Relaxed structures from a DFT study of W on Mo's site at the ⟨100⟩ edge dislocation in Mo (Im-3m)

They can include metastable forms and reference structures, such as a clean host or a free molecule. Learned potentials proposed many of the starting structures, and made any amorphous part.

The defect in the dipole's cell (Mo587W), relaxed in PBEsol with the first 382 atoms held:
588
Lattice="33.1361 0 0 0.0801 30.9729 2.2131 0 0 8.8525" pbc="T T T"
Mo 2.434 0.115 2.214
Mo 15.677 0.063 2.215
Mo 5.752 0.269 2.214
Mo 12.323 0.321 2.215
Mo 9.05 0.395 2.215
Mo 3.99 2.324 2.214
Mo 14.122 2.3 2.215
Mo 7.349 2.524 2.214
Mo 10.694 2.629 2.215
Mo 19.206 4.133 2.215
Mo 15.973 4.303 2.215
Mo 32.056 4.253 2.214
Mo 2.166 4.386 2.214
Mo 5.458 4.538 2.214
Mo 12.685 4.525 2.216
Mo 8.857 4.796 2.215
Mo 24.039 6.228 2.215
Mo 20.884 6.273 2.215
Mo 27.196 6.273 2.215
Mo 17.724 6.394 2.215
Mo 30.359 6.372 2.214
Mo 0.39 6.494 2.215
Mo 3.573 6.622 2.215
Mo 11.289 6.626 2.218
Mo 14.548 6.554 2.215
Mo 6.757 6.777 2.215
Mo 19.416 8.543 2.215
Mo 22.511 8.459 2.215
Mo 25.614 8.457 2.215
Mo 28.721 8.528 2.214
Mo 31.82 8.642 2.214
Mo 16.344 8.687 2.215
Mo 1.76 8.773 2.214
Mo 13.34 8.846 2.216
Mo 4.787 8.926 2.214
Mo 7.712 9.121 2.216
Mo 10.466 9.086 2.216
Mo 21.018 10.728 2.215
Mo 24.078 10.677 2.214
Mo 27.144 10.715 2.214
Mo 30.202 10.817 2.214
Mo 17.98 10.856 2.215
Mo 0.104 10.951 2.214
Mo 14.979 11.032 2.215
Mo 3.113 11.105 2.214
Mo 12.019 11.245 2.215
Mo 6.087 11.284 2.215
Mo 9.059 11.44 2.216
Mo 22.566 12.93 2.214
Mo 25.606 12.921 2.214
Mo 19.54 13.039 2.215
Mo 28.644 13.005 2.214
Mo 31.664 13.139 2.214
Mo 16.539 13.212 2.215
Mo 1.531 13.295 2.214
Mo 13.554 13.409 2.215
Mo 4.524 13.46 2.214
Mo 7.526 13.598 2.215
Mo 10.556 13.59 2.215
Mo 24.084 15.144 2.214
Mo 21.055 15.217 2.214
Mo 27.115 15.193 2.214
Mo 30.127 15.33 2.214
Mo 18.055 15.391 2.215
Mo 33.128 15.487 2.214
Mo 2.993 15.645 2.214
Mo 15.066 15.583 2.214
Mo 6.005 15.781 2.215
Mo 9.036 15.83 2.215
Mo 12.066 15.757 2.214
Mo 1.456 17.835 2.215
Mo 16.581 17.763 2.214
Mo 13.58 17.935 2.214
Mo 4.477 17.969 2.215
Mo 10.555 18.044 2.214
Mo 7.514 18.054 2.215
Mo 15.141 20.119 2.214
Mo 2.918 20.157 2.215
Mo 12.102 20.246 2.214
Mo 5.977 20.26 2.215
Mo 9.043 20.297 2.214
Mo 4.4 22.446 2.214
Mo 13.705 22.431 2.213
Mo 7.506 22.517 2.214
Mo 10.61 22.515 2.213
Mo 5.925 24.702 2.214
Mo 9.081 24.747 2.214
Mo 12.236 24.702 2.214
Mo 4.29 26.847 2.214
Mo 13.915 26.841 2.214
Mo 7.504 26.938 2.214
Mo 10.705 26.945 2.214
Mo 5.874 29.08 2.214
Mo 12.366 29.101 2.214
Mo 9.124 29.161 2.214
Mo 4.091 0.192 4.427
Mo 13.983 0.196 4.428
Mo 7.407 0.346 4.428
Mo 10.68 0.395 4.428
Mo 2.322 2.247 4.427
Mo 15.801 2.174 4.428
Mo 5.661 2.414 4.427
Mo 12.339 2.514 4.428
Mo 9 2.595 4.428
Mo 17.583 4.215 4.428
Mo 0.538 4.319 4.428
Mo 14.342 4.405 4.428
Mo 3.791 4.456 4.427
Mo 7.144 4.661 4.428
Mo 10.455 4.899 4.429
Mo 22.459 6.238 4.428
Mo 25.615 6.241 4.428
Mo 19.301 6.326 4.428
Mo 28.774 6.317 4.427
Mo 31.938 6.432 4.428
Mo 16.128 6.475 4.428
Mo 1.97 6.557 4.427
Mo 12.932 6.615 4.43
Mo 5.148 6.69 4.428
Mo 8.415 6.878 4.427
Mo 24.06 8.447 4.428
Mo 20.96 8.493 4.428
Mo 27.167 8.486 4.428
Mo 17.872 8.609 4.428
Mo 30.271 8.582 4.427
Mo 0.225 8.705 4.427
Mo 3.281 8.844 4.428
Mo 14.824 8.769 4.429
Mo 11.86 8.926 4.429
Mo 6.259 9.002 4.428
Mo 9.098 9.301 4.43
Mo 22.546 10.692 4.428
Mo 25.611 10.685 4.427
Mo 19.496 10.786 4.428
Mo 28.675 10.76 4.427
Mo 16.474 10.94 4.428
Mo 31.725 10.88 4.427
Mo 1.613 11.026 4.427
Mo 13.495 11.123 4.428
Mo 4.602 11.191 4.428
Mo 7.555 11.398 4.428
Mo 10.557 11.389 4.429
Mo 24.086 12.912 4.427
Mo 21.05 12.973 4.428
Mo 27.127 12.953 4.427
Mo 18.036 13.118 4.428
Mo 30.156 13.068 4.427
Mo 0.031 13.216 4.427
Mo 15.046 13.31 4.428
Mo 3.028 13.378 4.427
Mo 6.022 13.54 4.428
Mo 12.062 13.508 4.428
Mo 9.043 13.622 4.428
Mo 22.567 15.163 4.427
Mo 25.603 15.153 4.427
Mo 19.554 15.298 4.428
Mo 28.623 15.259 4.427
Mo 31.628 15.407 4.428
Mo 16.56 15.487 4.427
Mo 1.492 15.567 4.427
Mo 4.498 15.715 4.428
Mo 13.567 15.676 4.427
Mo 7.518 15.821 4.428
Mo 10.553 15.811 4.428
Mo 18.075 17.664 4.427
Mo 33.089 17.759 4.428
Mo 2.965 17.906 4.428
Mo 15.084 17.856 4.427
Mo 5.994 18.022 4.428
Mo 12.071 18.002 4.427
Mo 9.035 18.062 4.428
Mo 16.647 20.034 4.427
Mo 4.446 20.214 4.428
Mo 13.624 20.189 4.427
Mo 7.51 20.289 4.427
Mo 10.575 20.283 4.427
Mo 15.249 22.365 4.427
Mo 5.954 22.488 4.427
Mo 9.06 22.527 4.427
Mo 12.161 22.481 4.427
Mo 13.82 24.648 4.426
Mo 4.346 24.657 4.427
Mo 7.506 24.734 4.427
Mo 10.661 24.736 4.427
Mo 5.898 26.898 4.427
Mo 12.31 26.905 4.427
Mo 9.107 26.956 4.427
Mo 4.24 29.016 4.427
Mo 14.005 29.014 4.428
Mo 7.503 29.132 4.427
Mo 10.745 29.151 4.428
Mo 2.434 0.115 6.641
Mo 15.677 0.063 6.641
Mo 5.753 0.269 6.64
Mo 12.323 0.321 6.641
Mo 9.05 0.395 6.641
Mo 3.99 2.324 6.64
Mo 14.122 2.3 6.641
Mo 7.349 2.524 6.641
Mo 10.694 2.629 6.641
Mo 19.206 4.133 6.641
Mo 15.973 4.303 6.641
Mo 32.056 4.253 6.641
Mo 2.166 4.386 6.641
Mo 5.458 4.538 6.64
Mo 12.685 4.525 6.642
Mo 8.857 4.797 6.641
Mo 24.039 6.228 6.641
Mo 20.884 6.273 6.641
Mo 27.196 6.273 6.641
Mo 17.724 6.394 6.641
Mo 30.359 6.372 6.64
Mo 0.39 6.494 6.641
Mo 3.573 6.622 6.641
Mo 11.289 6.626 6.643
Mo 14.548 6.554 6.642
Mo 6.757 6.777 6.641
Mo 19.416 8.543 6.641
Mo 22.511 8.459 6.641
Mo 25.614 8.457 6.641
Mo 28.721 8.528 6.641
Mo 31.82 8.642 6.64
Mo 16.344 8.687 6.642
Mo 1.76 8.773 6.64
Mo 13.34 8.846 6.643
Mo 4.787 8.926 6.641
Mo 7.712 9.121 6.642
Mo 10.466 9.086 6.643
Mo 21.018 10.728 6.641
Mo 24.078 10.677 6.641
Mo 27.144 10.715 6.64
Mo 30.202 10.817 6.64
Mo 17.98 10.856 6.641
Mo 0.104 10.951 6.64
Mo 14.979 11.032 6.641
Mo 3.113 11.105 6.64
Mo 12.019 11.245 6.641
Mo 6.087 11.284 6.641
Mo 9.059 11.44 6.642
Mo 22.566 12.93 6.641
Mo 25.606 12.921 6.64
Mo 19.54 13.039 6.641
Mo 28.644 13.005 6.64
Mo 31.664 13.139 6.64
Mo 16.539 13.212 6.641
Mo 1.531 13.295 6.64
Mo 13.554 13.409 6.641
Mo 4.524 13.46 6.64
Mo 7.526 13.598 6.641
Mo 10.556 13.59 6.641
Mo 24.084 15.144 6.64
Mo 21.055 15.217 6.64
Mo 27.115 15.193 6.64
Mo 30.127 15.33 6.64
Mo 18.055 15.391 6.641
Mo 33.128 15.487 6.64
Mo 2.993 15.645 6.641
Mo 15.066 15.583 6.64
Mo 6.005 15.781 6.641
Mo 9.036 15.83 6.641
Mo 12.066 15.757 6.641
Mo 1.456 17.835 6.641
Mo 16.581 17.763 6.64
Mo 13.58 17.935 6.64
Mo 4.477 17.969 6.641
Mo 10.555 18.044 6.64
Mo 7.514 18.054 6.641
Mo 15.141 20.119 6.64
Mo 2.918 20.157 6.641
Mo 12.102 20.246 6.64
Mo 5.977 20.26 6.641
Mo 9.043 20.297 6.64
Mo 4.4 22.446 6.641
Mo 13.705 22.431 6.64
Mo 7.506 22.517 6.64
Mo 10.61 22.515 6.64
Mo 5.925 24.702 6.64
Mo 9.081 24.747 6.64
Mo 12.236 24.702 6.64
Mo 4.29 26.847 6.64
Mo 13.915 26.841 6.64
Mo 7.504 26.938 6.64
Mo 10.705 26.945 6.64
Mo 5.874 29.08 6.64
Mo 12.366 29.101 6.641
Mo 9.124 29.161 6.64
Mo 4.091 0.192 8.854
Mo 13.983 0.196 8.854
Mo 7.407 0.346 8.854
Mo 10.68 0.395 8.855
Mo 2.322 2.247 8.854
Mo 15.801 2.174 8.855
Mo 5.661 2.414 8.854
Mo 12.339 2.514 8.855
Mo 9 2.595 8.855
Mo 17.583 4.215 8.854
Mo 0.538 4.319 8.854
Mo 14.341 4.405 8.855
Mo 3.791 4.456 8.854
Mo 7.144 4.661 8.855
Mo 10.456 4.897 8.856
Mo 22.459 6.238 8.855
Mo 25.615 6.241 8.855
Mo 19.301 6.326 8.855
Mo 28.774 6.317 8.854
Mo 31.938 6.432 8.855
Mo 16.128 6.475 8.855
Mo 1.97 6.557 8.854
Mo 12.932 6.615 8.857
Mo 5.148 6.69 8.855
Mo 8.415 6.878 8.854
Mo 24.06 8.447 8.855
Mo 20.96 8.493 8.855
Mo 27.167 8.486 8.854
Mo 17.872 8.609 8.855
Mo 30.271 8.582 8.854
Mo 0.225 8.705 8.854
Mo 3.281 8.844 8.854
Mo 14.824 8.769 8.856
Mo 11.86 8.926 8.856
Mo 6.259 9.002 8.855
Mo 9.098 9.301 8.856
Mo 22.546 10.692 8.854
Mo 25.611 10.685 8.854
Mo 19.496 10.786 8.855
Mo 28.675 10.76 8.854
Mo 16.474 10.94 8.855
Mo 31.725 10.88 8.854
Mo 1.613 11.026 8.854
Mo 13.495 11.123 8.855
Mo 4.602 11.192 8.854
Mo 7.555 11.398 8.854
Mo 10.557 11.389 8.855
Mo 24.086 12.912 8.854
Mo 21.05 12.973 8.854
Mo 27.127 12.953 8.854
Mo 18.036 13.118 8.855
Mo 30.156 13.068 8.854
Mo 0.031 13.216 8.854
Mo 15.046 13.31 8.855
Mo 3.028 13.378 8.854
Mo 6.022 13.54 8.855
Mo 12.062 13.508 8.855
Mo 9.043 13.622 8.855
Mo 22.567 15.163 8.854
Mo 25.603 15.153 8.854
Mo 19.554 15.298 8.854
Mo 28.623 15.259 8.854
Mo 31.628 15.407 8.854
Mo 16.56 15.487 8.854
Mo 1.492 15.567 8.854
Mo 4.498 15.715 8.855
Mo 13.567 15.676 8.854
Mo 7.518 15.821 8.855
Mo 10.553 15.811 8.854
Mo 18.075 17.664 8.854
Mo 33.089 17.759 8.855
Mo 2.965 17.906 8.854
Mo 15.084 17.856 8.854
Mo 5.994 18.022 8.855
Mo 12.071 18.002 8.854
Mo 9.035 18.062 8.854
Mo 16.647 20.034 8.854
Mo 4.446 20.214 8.854
Mo 13.624 20.189 8.854
Mo 7.51 20.289 8.854
Mo 10.575 20.283 8.854
Mo 15.249 22.365 8.853
Mo 5.954 22.488 8.854
Mo 9.06 22.527 8.854
Mo 12.161 22.481 8.854
Mo 13.82 24.648 8.853
Mo 4.346 24.657 8.854
Mo 7.506 24.734 8.854
Mo 10.661 24.736 8.853
Mo 5.898 26.898 8.854
Mo 12.31 26.905 8.854
Mo 9.107 26.956 8.854
Mo 4.24 29.016 8.854
Mo 14.005 29.014 8.854
Mo 7.503 29.132 8.854
Mo 10.745 29.151 8.854
Mo 23.997 1.814 2.215
Mo 20.755 1.873 2.214
Mo 27.247 1.895 2.215
Mo 30.522 2.029 2.214
Mo 17.471 2.063 2.215
Mo 0.67 2.172 2.214
Mo 22.416 4.029 2.215
Mo 25.617 4.037 2.215
Mo 28.83 4.128 2.214
Mo 22.564 17.383 2.214
Mo 25.594 17.375 2.214
Mo 28.596 17.514 2.215
Mo 19.567 17.565 2.214
Mo 31.589 17.679 2.215
Mo 24.062 19.532 2.214
Mo 21.102 19.73 2.214
Mo 27.034 19.69 2.214
Mo 18.142 19.942 2.214
Mo 30.007 19.87 2.215
Mo 33.016 20.023 2.215
Mo 22.656 21.889 2.212
Mo 25.409 21.851 2.214
Mo 28.333 22.048 2.215
Mo 19.782 22.128 2.212
Mo 31.36 22.201 2.215
Mo 1.301 22.332 2.215
Mo 16.777 22.287 2.214
Mo 26.361 24.197 2.212
Mo 18.573 24.421 2.213
Mo 21.834 24.351 2.212
Mo 29.547 24.352 2.215
Mo 32.73 24.48 2.214
Mo 2.761 24.602 2.215
Mo 15.397 24.58 2.213
Mo 24.27 26.178 2.214
Mo 20.434 26.45 2.213
Mo 27.662 26.436 2.214
Mo 30.955 26.588 2.215
Mo 1.064 26.721 2.214
Mo 17.148 26.671 2.214
Mo 22.426 28.344 2.214
Mo 25.771 28.451 2.214
Mo 18.998 28.674 2.214
Mo 29.132 28.652 2.215
Mo 32.45 28.802 2.214
Mo 2.599 28.945 2.214
Mo 15.65 28.911 2.214
Mo 24.071 30.58 2.214
Mo 20.797 30.653 2.214
Mo 27.369 30.706 2.215
Mo 17.444 30.911 2.214
Mo 30.687 30.86 2.214
Mo 0.778 0.038 4.427
Mo 22.375 1.823 4.427
Mo 25.617 1.843 4.427
Mo 19.115 1.961 4.427
Mo 28.881 1.959 4.428
Mo 32.161 2.1 4.428
Mo 24.013 4.018 4.428
Mo 20.811 4.069 4.428
Mo 27.222 4.077 4.428
Mo 30.44 4.189 4.428
Mo 24.077 17.352 4.427
Mo 27.099 17.434 4.427
Mo 21.059 17.467 4.427
Mo 30.093 17.596 4.428
Mo 22.563 19.584 4.426
Mo 25.566 19.576 4.427
Mo 28.519 19.783 4.428
Mo 19.626 19.851 4.427
Mo 31.508 19.949 4.428
Mo 1.396 20.094 4.428
Mo 24.023 21.67 4.425
Mo 21.262 22.05 4.426
Mo 26.861 21.974 4.427
Mo 29.839 22.131 4.427
Mo 18.298 22.206 4.426
Mo 32.895 22.269 4.428
Mo 2.85 22.392 4.428
Mo 24.702 24.095 4.428
Mo 27.972 24.284 4.427
Mo 20.188 24.36 4.425
Mo 31.15 24.417 4.428
Mo 1.182 24.542 4.427
Mo 16.993 24.499 4.427
Mo 22.664 26.075 4.426
Mo 25.977 26.313 4.427
Mo 29.33 26.518 4.428
Mo 18.779 26.569 4.427
Mo 32.583 26.655 4.427
Mo 2.681 26.786 4.427
Mo 15.537 26.759 4.427
Mo 24.12 28.381 4.427
Mo 20.781 28.46 4.427
Mo 27.46 28.561 4.428
Mo 30.799 28.727 4.428
Mo 17.319 28.8 4.427
Mo 0.96 28.874 4.428
Mo 22.441 30.579 4.427
Mo 25.714 30.628 4.428
Mo 19.138 30.778 4.427
Mo 29.029 30.783 4.428
Mo 32.343 30.936 4.428
Mo 23.996 1.814 6.641
Mo 20.754 1.873 6.641
Mo 27.247 1.895 6.641
Mo 30.522 2.029 6.641
Mo 17.47 2.063 6.641
Mo 0.67 2.172 6.641
Mo 22.416 4.029 6.641
Mo 25.617 4.037 6.641
Mo 28.83 4.128 6.641
Mo 22.564 17.383 6.64
Mo 25.594 17.375 6.64
Mo 28.596 17.514 6.641
Mo 19.566 17.565 6.64
Mo 31.589 17.679 6.641
Mo 24.062 19.532 6.639
Mo 21.102 19.73 6.64
Mo 27.034 19.69 6.64
Mo 18.142 19.942 6.64
Mo 30.007 19.87 6.641
Mo 33.016 20.023 6.641
Mo 22.656 21.889 6.639
Mo 25.409 21.851 6.639
Mo 28.333 22.048 6.641
Mo 19.782 22.128 6.639
Mo 31.36 22.201 6.641
Mo 1.301 22.332 6.641
Mo 16.777 22.287 6.64
Mo 26.361 24.197 6.642
Mo 21.833 24.35 6.638
Mo 18.573 24.421 6.64
Mo 29.547 24.352 6.64
Mo 32.73 24.48 6.64
Mo 2.761 24.602 6.641
Mo 15.397 24.58 6.64
Mo 24.269 26.178 6.64
Mo 20.434 26.449 6.639
Mo 27.662 26.436 6.641
Mo 30.955 26.588 6.641
Mo 1.064 26.721 6.641
Mo 17.148 26.671 6.641
Mo 22.426 28.344 6.64
Mo 25.771 28.451 6.641
Mo 18.998 28.674 6.64
Mo 29.131 28.652 6.64
Mo 32.45 28.802 6.641
Mo 2.599 28.945 6.641
Mo 15.65 28.911 6.641
Mo 24.071 30.58 6.64
Mo 20.797 30.653 6.64
Mo 27.368 30.706 6.641
Mo 17.444 30.911 6.64
Mo 30.687 30.86 6.641
Mo 0.778 0.038 8.854
Mo 22.375 1.823 8.853
Mo 25.617 1.843 8.854
Mo 19.115 1.961 8.854
Mo 28.881 1.959 8.854
Mo 32.161 2.1 8.854
Mo 24.013 4.018 8.854
Mo 20.811 4.069 8.854
Mo 27.222 4.077 8.854
Mo 30.44 4.189 8.854
Mo 24.077 17.351 8.853
Mo 27.099 17.433 8.853
Mo 21.058 17.466 8.853
Mo 30.093 17.596 8.854
Mo 22.562 19.581 8.853
Mo 25.566 19.573 8.854
Mo 28.519 19.782 8.854
Mo 19.626 19.851 8.853
Mo 31.508 19.949 8.854
Mo 1.396 20.094 8.854
Mo 24.022 21.661 8.852
Mo 21.262 22.05 8.852
Mo 26.861 21.97 8.853
Mo 29.839 22.131 8.854
Mo 18.298 22.206 8.852
Mo 32.895 22.269 8.854
Mo 2.85 22.392 8.854
Mo 24.696 24.083 8.854
Mo 27.97 24.284 8.853
Mo 20.188 24.361 8.851
Mo 31.15 24.416 8.854
Mo 1.182 24.542 8.853
Mo 16.993 24.499 8.853
Mo 22.676 26.069 8.853
W 25.979 26.316 8.854
Mo 29.329 26.518 8.854
Mo 18.778 26.569 8.853
Mo 32.582 26.655 8.854
Mo 2.68 26.786 8.854
Mo 15.537 26.759 8.854
Mo 24.123 28.383 8.853
Mo 20.78 28.461 8.853
Mo 27.463 28.563 8.854
Mo 30.799 28.728 8.854
Mo 17.319 28.8 8.853
Mo 0.96 28.874 8.854
Mo 22.44 30.578 8.853
Mo 25.714 30.631 8.854
Mo 19.138 30.778 8.854
Mo 29.032 30.784 8.854
Mo 32.343 30.936 8.854
